Relaxed structures: Pnnm FeP2(010) on Fm-3m Cs2TeCl6(111)

7 cells of FeP2(010) on 2 of Cs2TeCl6(111), with [10-2] along [10-1]; the film is strained by +2.4% and −2.3% in the plane and +0.3% along its normal. The learned potential PET-MAD placed the film on the substrate, for up to three pairs of terminations. DFT then relaxed up to 6 Å on each side of the interface, with the rest of the substrate held and the rest of the film rigid, and the same atoms of each slab alone.

The interface (48 Cl, 16 Cs, 56 Fe, 112 P and 8 Te atoms), relaxed in r2SCAN+rVV10:
240
Lattice="7.3418 0 0 0 12.7163 0 0 0 60.48" pbc="T T F"
Cl 3.67 4.254 7.549
Cl 7.341 10.613 7.549
Cl 1.823 1.06 7.556
Cl 5.518 1.053 7.56
Cs 0.005 4.24 7.629
Cl 1.847 7.411 7.56
Cl 5.494 7.418 7.556
Cs 3.676 10.598 7.629
Te 0.003 0.001 8.992
Te 3.674 6.359 8.992
Cl 0.001 2.074 10.5
Cl 1.874 5.322 10.5
Cl 5.471 5.323 10.501
Cl 3.671 8.432 10.5
Cl 1.8 11.681 10.501
Cl 5.545 11.68 10.5
Cs 3.676 2.125 10.57
Cs 0.005 8.483 10.57
Cs 0 0 13.554
Cl 3.671 0.037 13.581
Cl 1.868 3.16 13.581
Cl 5.474 3.16 13.581
Cl 0 6.395 13.581
Cs 3.671 6.358 13.554
Cl 1.803 9.519 13.581
Cl 5.539 9.519 13.581
Te 3.671 2.119 15.053
Te 0 8.477 15.053
Cl 1.868 1.078 16.525
Cl 5.474 1.078 16.525
Cl 3.671 4.202 16.525
Cl 1.803 7.436 16.525
Cl 5.539 7.436 16.525
Cl 0 10.56 16.525
Cs 0 4.239 16.551
Cs 3.671 10.597 16.551
Cs 3.671 2.119 19.549
Cs 0 8.477 19.549
Cl 0 2.157 19.575
Cl 1.803 5.28 19.575
Cl 5.539 5.28 19.575
Cl 3.671 8.515 19.575
Cl 1.868 11.638 19.575
Cl 5.474 11.638 19.575
Te 0 4.239 21.047
Te 3.671 10.597 21.047
Cs 0 0 22.546
Cl 1.803 3.198 22.52
Cl 5.539 3.198 22.52
Cl 0 6.321 22.52
Cs 3.671 6.358 22.546
Cl 1.868 9.556 22.52
Cl 5.474 9.556 22.52
Cl 3.671 12.679 22.52
Cl 1.773 1.037 25.536
Cl 5.554 1.061 25.549
Cs 7.315 4.246 25.541
Cl 3.684 4.318 25.545
Cl 1.855 7.385 25.536
Cs 3.679 10.609 25.484
Cl 5.47 7.418 25.586
Cl 7.304 10.647 25.562
Te 3.62 6.393 27.067
Te 0.016 12.714 27.067
Cs 3.732 2.161 28.267
Cl 1.785 5.317 28.425
Cl 3.525 8.536 28.409
Cs 7.244 8.498 28.442
Cl 1.873 11.619 28.357
Cl 0.101 2.063 28.578
Cl 5.514 11.705 28.553
Cl 5.399 5.392 28.663
P 5.746 3.257 31.717
P 0.501 5.064 31.715
P 2.616 6.894 31.712
P 4.736 8.702 31.718
P 6.831 10.505 31.722
P 1.57 12.343 31.735
P 3.654 1.434 31.754
Fe 5.794 5.33 32.643
Fe 0.564 7.139 32.65
Fe 2.667 8.96 32.645
Fe 4.761 10.777 32.642
Fe 6.857 12.591 32.642
Fe 1.599 1.696 32.653
Fe 3.696 3.517 32.651
P 6.816 2.03 33.247
P 3.672 5.668 33.249
P 4.736 0.205 33.258
P 1.571 3.852 33.25
P 5.781 7.48 33.258
P 0.541 9.291 33.262
P 2.638 11.11 33.255
P 2.111 1.115 34.63
P 4.206 2.932 34.628
P 6.304 4.748 34.624
P 1.064 6.563 34.629
P 3.165 8.381 34.627
P 5.262 10.197 34.627
P 0.017 12.012 34.625
Fe 4.194 0.832 35.362
Fe 6.288 2.65 35.36
Fe 1.043 4.467 35.362
Fe 3.143 6.284 35.362
Fe 5.244 8.099 35.364
Fe 0 9.915 35.364
Fe 2.098 11.732 35.364
P 6.274 0.552 36.1
P 1.027 2.369 36.103
P 3.124 4.185 36.102
P 5.224 6 36.102
P 7.322 7.818 36.104
P 2.08 9.635 36.103
P 4.177 11.451 36.102
P 3.66 1.449 37.437
P 5.757 3.266 37.437
P 0.513 5.082 37.437
P 2.611 6.899 37.437
P 4.708 8.716 37.437
P 6.806 10.532 37.437
P 1.562 12.349 37.437
Fe 1.575 1.738 38.18
Fe 3.673 3.555 38.18
Fe 5.77 5.371 38.18
Fe 0.526 7.188 38.18
Fe 2.624 9.005 38.18
Fe 4.722 10.821 38.18
Fe 6.819 12.638 38.18
P 4.734 0.209 38.926
P 6.832 2.026 38.926
P 1.587 3.843 38.926
P 3.685 5.659 38.926
P 5.783 7.476 38.926
P 0.538 9.293 38.926
P 2.636 11.109 38.926
P 2.11 1.117 40.254
P 4.208 2.934 40.254
P 6.305 4.75 40.254
P 1.061 6.567 40.254
P 3.159 8.384 40.254
P 5.256 10.2 40.254
P 0.012 12.017 40.254
Fe 4.197 0.831 41
Fe 6.294 2.647 41
Fe 1.05 4.464 41
Fe 3.148 6.28 41
Fe 5.245 8.097 41
Fe 0.001 9.914 41
Fe 2.099 11.73 41
P 6.283 0.542 41.743
P 1.039 2.359 41.743
P 3.137 4.175 41.743
P 5.234 5.992 41.743
P 7.332 7.808 41.743
P 2.088 9.625 41.743
P 4.186 11.442 41.743
P 3.66 1.449 43.073
P 5.757 3.266 43.073
P 0.513 5.082 43.073
P 2.611 6.899 43.073
P 4.708 8.716 43.073
P 6.806 10.532 43.073
P 1.562 12.349 43.073
Fe 1.575 1.738 43.816
Fe 3.673 3.555 43.816
Fe 5.77 5.371 43.816
Fe 0.526 7.188 43.816
Fe 2.624 9.005 43.816
Fe 4.722 10.821 43.816
Fe 6.819 12.638 43.816
P 4.734 0.209 44.562
P 6.832 2.026 44.562
P 1.587 3.843 44.562
P 3.685 5.659 44.562
P 5.783 7.476 44.562
P 0.538 9.293 44.562
P 2.636 11.109 44.562
P 2.11 1.117 45.891
P 4.208 2.934 45.891
P 6.305 4.75 45.891
P 1.061 6.567 45.891
P 3.159 8.384 45.891
P 5.256 10.2 45.891
P 0.012 12.017 45.891
Fe 4.197 0.831 46.636
Fe 6.294 2.647 46.636
Fe 1.05 4.464 46.636
Fe 3.148 6.28 46.636
Fe 5.245 8.097 46.636
Fe 0.001 9.914 46.636
Fe 2.099 11.73 46.636
P 6.283 0.542 47.379
P 1.039 2.359 47.379
P 3.137 4.175 47.379
P 5.234 5.992 47.379
P 7.332 7.808 47.379
P 2.088 9.625 47.379
P 4.186 11.442 47.379
P 3.655 1.458 48.694
P 5.752 3.275 48.694
P 0.508 5.091 48.694
P 2.606 6.908 48.694
P 4.704 8.724 48.694
P 6.801 10.541 48.694
P 1.557 12.358 48.694
Fe 1.578 1.736 49.428
Fe 3.676 3.553 49.428
Fe 5.774 5.369 49.428
Fe 0.529 7.186 49.428
Fe 2.627 9.002 49.428
Fe 4.725 10.819 49.428
Fe 6.822 12.636 49.428
P 4.741 0.204 50.166
P 6.839 2.02 50.166
P 1.595 3.837 50.166
P 3.692 5.654 50.166
P 5.79 7.47 50.166
P 0.546 9.287 50.166
P 2.644 11.103 50.166
P 2.145 1.079 51.511
P 4.243 2.896 51.511
P 6.34 4.712 51.511
P 1.096 6.529 51.511
P 3.194 8.345 51.511
P 5.291 10.162 51.511
P 0.047 11.979 51.511
Fe 4.246 0.776 52.149
Fe 6.344 2.593 52.149
Fe 1.099 4.41 52.149
Fe 3.197 6.226 52.149
Fe 5.295 8.043 52.149
Fe 0.051 9.859 52.149
Fe 2.148 11.676 52.149
P 6.305 0.512 52.997
P 1.061 2.329 52.997
P 3.158 4.145 52.997
P 5.256 5.962 52.997
P 0.012 7.779 52.997
P 2.11 9.595 52.997
P 4.207 11.412 52.997

The strained slab of Pnnm FeP2(010) alone (56 Fe and 112 P atoms), relaxed in r2SCAN+rVV10:
168
Lattice="7.3418 0 0 0 12.7163 0 0 0 34.56" pbc="T T F"
P 3.647 1.456 6.593
P 5.745 3.273 6.593
P 0.501 5.089 6.593
P 2.599 6.906 6.592
P 4.696 8.722 6.593
P 6.794 10.539 6.592
P 1.55 12.356 6.593
Fe 1.592 1.712 7.519
Fe 3.689 3.529 7.519
Fe 5.787 5.346 7.519
Fe 0.543 7.162 7.519
Fe 2.641 8.979 7.519
Fe 4.738 10.796 7.519
Fe 6.836 12.612 7.519
P 4.711 0.232 8.126
P 6.809 2.049 8.126
P 1.565 3.865 8.126
P 3.663 5.682 8.126
P 5.76 7.498 8.126
P 0.516 9.315 8.126
P 2.614 11.132 8.126
P 2.094 1.135 9.501
P 4.191 2.951 9.501
P 6.289 4.768 9.501
P 1.045 6.584 9.501
P 3.143 8.401 9.501
P 5.24 10.218 9.501
P 7.338 12.034 9.501
Fe 4.174 0.853 10.234
Fe 6.271 2.67 10.234
Fe 1.027 4.486 10.234
Fe 3.125 6.303 10.234
Fe 5.223 8.12 10.234
Fe 7.32 9.936 10.234
Fe 2.076 11.753 10.234
P 6.254 0.572 10.975
P 1.01 2.388 10.975
P 3.107 4.205 10.975
P 5.205 6.021 10.975
P 7.303 7.838 10.975
P 2.058 9.655 10.975
P 4.156 11.471 10.975
P 3.64 1.467 12.309
P 5.737 3.284 12.309
P 0.493 5.101 12.309
P 2.591 6.917 12.309
P 4.688 8.734 12.309
P 6.786 10.55 12.309
P 1.542 12.367 12.309
Fe 1.555 1.756 13.053
Fe 3.653 3.573 13.053
Fe 5.75 5.389 13.053
Fe 0.506 7.206 13.053
Fe 2.604 9.023 13.053
Fe 4.701 10.839 13.053
Fe 6.799 12.656 13.053
P 4.714 0.228 13.799
P 6.811 2.044 13.799
P 1.567 3.861 13.799
P 3.665 5.678 13.799
P 5.762 7.494 13.799
P 0.518 9.311 13.799
P 2.616 11.127 13.799
P 2.09 1.135 15.127
P 4.187 2.952 15.127
P 6.285 4.769 15.127
P 1.041 6.585 15.127
P 3.139 8.402 15.127
P 5.236 10.218 15.127
P 7.334 12.035 15.127
Fe 4.176 0.849 15.873
Fe 6.274 2.665 15.873
Fe 1.03 4.482 15.873
Fe 3.127 6.299 15.873
Fe 5.225 8.115 15.873
Fe 7.323 9.932 15.873
Fe 2.079 11.748 15.873
P 6.263 0.56 16.615
P 1.019 2.377 16.615
P 3.117 4.193 16.615
P 5.214 6.01 16.615
P 7.312 7.826 16.615
P 2.068 9.643 16.615
P 4.165 11.46 16.615
P 3.64 1.467 17.945
P 5.737 3.284 17.945
P 0.493 5.101 17.945
P 2.591 6.917 17.945
P 4.688 8.734 17.945
P 6.786 10.55 17.945
P 1.542 12.367 17.945
Fe 1.555 1.756 18.689
Fe 3.653 3.573 18.689
Fe 5.75 5.389 18.689
Fe 0.506 7.206 18.689
Fe 2.604 9.023 18.689
Fe 4.701 10.839 18.689
Fe 6.799 12.656 18.689
P 4.714 0.228 19.435
P 6.811 2.044 19.435
P 1.567 3.861 19.435
P 3.665 5.678 19.435
P 5.762 7.494 19.435
P 0.518 9.311 19.435
P 2.616 11.127 19.435
P 2.09 1.135 20.763
P 4.187 2.952 20.763
P 6.285 4.769 20.763
P 1.041 6.585 20.763
P 3.139 8.402 20.763
P 5.236 10.218 20.763
P 7.334 12.035 20.763
Fe 4.176 0.849 21.509
Fe 6.274 2.665 21.509
Fe 1.03 4.482 21.509
Fe 3.127 6.299 21.509
Fe 5.225 8.115 21.509
Fe 7.323 9.932 21.509
Fe 2.079 11.748 21.509
P 6.263 0.56 22.251
P 1.019 2.377 22.251
P 3.117 4.193 22.251
P 5.214 6.01 22.251
P 7.312 7.826 22.251
P 2.068 9.643 22.251
P 4.165 11.46 22.251
P 3.635 1.476 23.567
P 5.732 3.293 23.567
P 0.488 5.109 23.567
P 2.586 6.926 23.567
P 4.683 8.742 23.567
P 6.781 10.559 23.567
P 1.537 12.376 23.567
Fe 1.558 1.754 24.3
Fe 3.656 3.571 24.3
Fe 5.753 5.387 24.3
Fe 0.509 7.204 24.3
Fe 2.607 9.021 24.3
Fe 4.705 10.837 24.3
Fe 6.802 12.654 24.3
P 4.721 0.222 25.039
P 6.819 2.038 25.039
P 1.575 3.855 25.039
P 3.672 5.672 25.039
P 5.77 7.488 25.039
P 0.526 9.305 25.039
P 2.623 11.121 25.039
P 2.125 1.097 26.384
P 4.222 2.914 26.384
P 6.32 4.73 26.384
P 1.076 6.547 26.384
P 3.174 8.364 26.384
P 5.271 10.18 26.384
P 0.027 11.997 26.384
Fe 4.226 0.794 27.021
Fe 6.323 2.611 27.021
Fe 1.079 4.428 27.021
Fe 3.177 6.244 27.021
Fe 5.275 8.061 27.021
Fe 0.03 9.877 27.021
Fe 2.128 11.694 27.021
P 6.285 0.53 27.87
P 1.041 2.347 27.87
P 3.138 4.163 27.87
P 5.236 5.98 27.87
P 7.334 7.797 27.87
P 2.089 9.613 27.87
P 4.187 11.43 27.87
